Relaxed crystal structures

NaGaGeSe4 (I-4), relaxed in HSEsol:
{"group": "I-4", "cell": {"a": 6.394, "c": 9.074}, "sites": [["Na", "2a", 0, 0, 0], ["Ga", "2c", 0, 0.5, 0.25], ["Ge", "2b", 0, 0, 0.5], ["Se", "8g", 0.2063, 0.2234, 0.3553]]}

LiAgGa2S4 (I-4), relaxed in HSEsol:
{"group": "I-4", "cell": {"a": 5.617, "c": 10.262}, "sites": [["Ag", "2a", 0, 0, 0], ["Ga", "2b", 0, 0, 0.5], ["Ga", "2c", 0, 0.5, 0.25], ["Li", "2d", 0, 0.5, 0.75], ["S", "8g", 0.2574, 0.2797, 0.1293]]}

NaLiGa2S4 (I-4), relaxed in HSEsol:
{"group": "I-4", "cell": {"a": 5.934, "c": 9.662}, "sites": [["Na", "2a", 0, 0, 0], ["Ga", "2b", 0, 0, 0.5], ["Ga", "2c", 0, 0.5, 0.25], ["Li", "2d", 0, 0.5, 0.75], ["S", "8g", 0.2632, 0.2957, 0.1335]]}

Li2GaAlS4 (I-4), relaxed in HSEsol:
{"group": "I-4", "cell": {"a": 5.544, "c": 10.172}, "sites": [["Li", "2a", 0, 0, 0], ["Ga", "2b", 0, 0, 0.5], ["Al", "2c", 0, 0.5, 0.25], ["Li", "2d", 0, 0.5, 0.75], ["S", "8g", 0.249, 0.2745, 0.1262]]}

Li2InGaS4 (I-4), relaxed in HSEsol:
{"group": "I-4", "cell": {"a": 5.603, "c": 10.673}, "sites": [["Li", "2a", 0, 0, 0], ["Ga", "2b", 0, 0, 0.5], ["In", "2c", 0, 0.5, 0.25], ["Li", "2d", 0, 0.5, 0.75], ["S", "8g", 0.266, 0.2591, 0.119]]}

LiGaSiS4 (I-4), relaxed in HSEsol:
{"group": "I-4", "cell": {"a": 5.634, "c": 9.146}, "sites": [["Li", "2a", 0, 0, 0], ["Ga", "2b", 0, 0, 0.5], ["Si", "2c", 0, 0.5, 0.25], ["S", "8g", 0.2421, 0.281, 0.135]]}

LiGaSiS4 (I-4), relaxed in HSEsol:
{"group": "I-4", "cell": {"a": 5.452, "c": 9.511}, "sites": [["Li", "2a", 0, 0, 0], ["Si", "2b", 0, 0, 0.5], ["Ga", "2c", 0, 0.5, 0.25], ["S", "8g", 0.2761, 0.2721, 0.1276]]}

LiGaGeS4 (I-4), relaxed in HSEsol:
{"group": "I-4", "cell": {"a": 5.634, "c": 9.411}, "sites": [["Li", "2a", 0, 0, 0], ["Ga", "2b", 0, 0, 0.5], ["Ge", "2c", 0, 0.5, 0.25], ["S", "8g", 0.2507, 0.2728, 0.1319]]}

NaLi4GaS4 (I-4), relaxed in HSEsol:
{"group": "I-4", "cell": {"a": 5.694, "c": 11.3}, "sites": [["Ga", "2a", 0, 0, 0], ["Li", "2b", 0, 0, 0.5], ["Na", "2c", 0, 0.5, 0.25], ["Li", "2d", 0, 0.5, 0.75], ["Li", "4e", 0, 0, 0.2558], ["S", "8g", 0.2478, 0.2104, 0.1204]]}

AgGaSiS4 (I-4), relaxed in HSEsol:
{"group": "I-4", "cell": {"a": 5.662, "c": 9.38}, "sites": [["Ag", "2a", 0, 0, 0], ["Ga", "2b", 0, 0, 0.5], ["Si", "2c", 0, 0.5, 0.25], ["S", "8g", 0.2482, 0.2875, 0.1389]]}

LiGaSnS4 (I-4), relaxed in HSEsol:
{"group": "I-4", "cell": {"a": 5.623, "c": 10.063}, "sites": [["Li", "2a", 0, 0, 0], ["Sn", "2b", 0, 0, 0.5], ["Ga", "2c", 0, 0.5, 0.25], ["S", "8g", 0.2491, 0.2576, 0.1356]]}

LiGaSiS4 (I-4), relaxed in r2SCAN:
{"group": "I-4", "cell": {"a": 5.676, "c": 9.259}, "sites": [["Li", "2a", 0, 0, 0], ["Ga", "2b", 0, 0, 0.5], ["Si", "2c", 0, 0.5, 0.25], ["S", "8g", 0.2411, 0.2829, 0.1344]]}

LiMg2GaS4 (I-4), relaxed in HSEsol:
{"group": "I-4", "cell": {"a": 5.496, "c": 11.075}, "sites": [["Mg", "2a", 0, 0, 0], ["Ga", "2b", 0, 0, 0.5], ["Mg", "2c", 0, 0.5, 0.25], ["Li", "2d", 0, 0.5, 0.75], ["S", "8g", 0.2665, 0.2611, 0.1212]]}

NaMg2GaS4 (I-4), relaxed in r2SCAN:
{"group": "I-4", "cell": {"a": 5.645, "c": 11.533}, "sites": [["Mg", "2a", 0, 0, 0], ["Ga", "2b", 0, 0, 0.5], ["Mg", "2c", 0, 0.5, 0.25], ["Na", "2d", 0, 0.5, 0.75], ["S", "8g", 0.2484, 0.2796, 0.1134]]}

Li2GaAlSe4 (I-4), relaxed in HSEsol:
{"group": "I-4", "cell": {"a": 5.84, "c": 10.729}, "sites": [["Li", "2a", 0, 0, 0], ["Ga", "2b", 0, 0, 0.5], ["Al", "2c", 0, 0.5, 0.25], ["Li", "2d", 0, 0.5, 0.75], ["Se", "8g", 0.2496, 0.2714, 0.126]]}

AgGaSiS4 (I-4), relaxed in HSEsol:
{"group": "I-4", "cell": {"a": 5.496, "c": 9.656}, "sites": [["Ag", "2a", 0, 0, 0], ["Si", "2b", 0, 0, 0.5], ["Ga", "2c", 0, 0.5, 0.25], ["S", "8g", 0.2815, 0.2788, 0.1312]]}

AgGaSiS4 (I222), relaxed in HSEsol:
{"group": "I222", "cell": {"a": 8.736, "b": 6.314, "c": 5.772}, "sites": [["Si", "2a", 0, 0, 0], ["Ga", "2c", 0, 0, 0.5], ["Ag", "2d", 0, 0.5, 0], ["S", "8k", 0.1315, 0.1909, 0.2304]]}
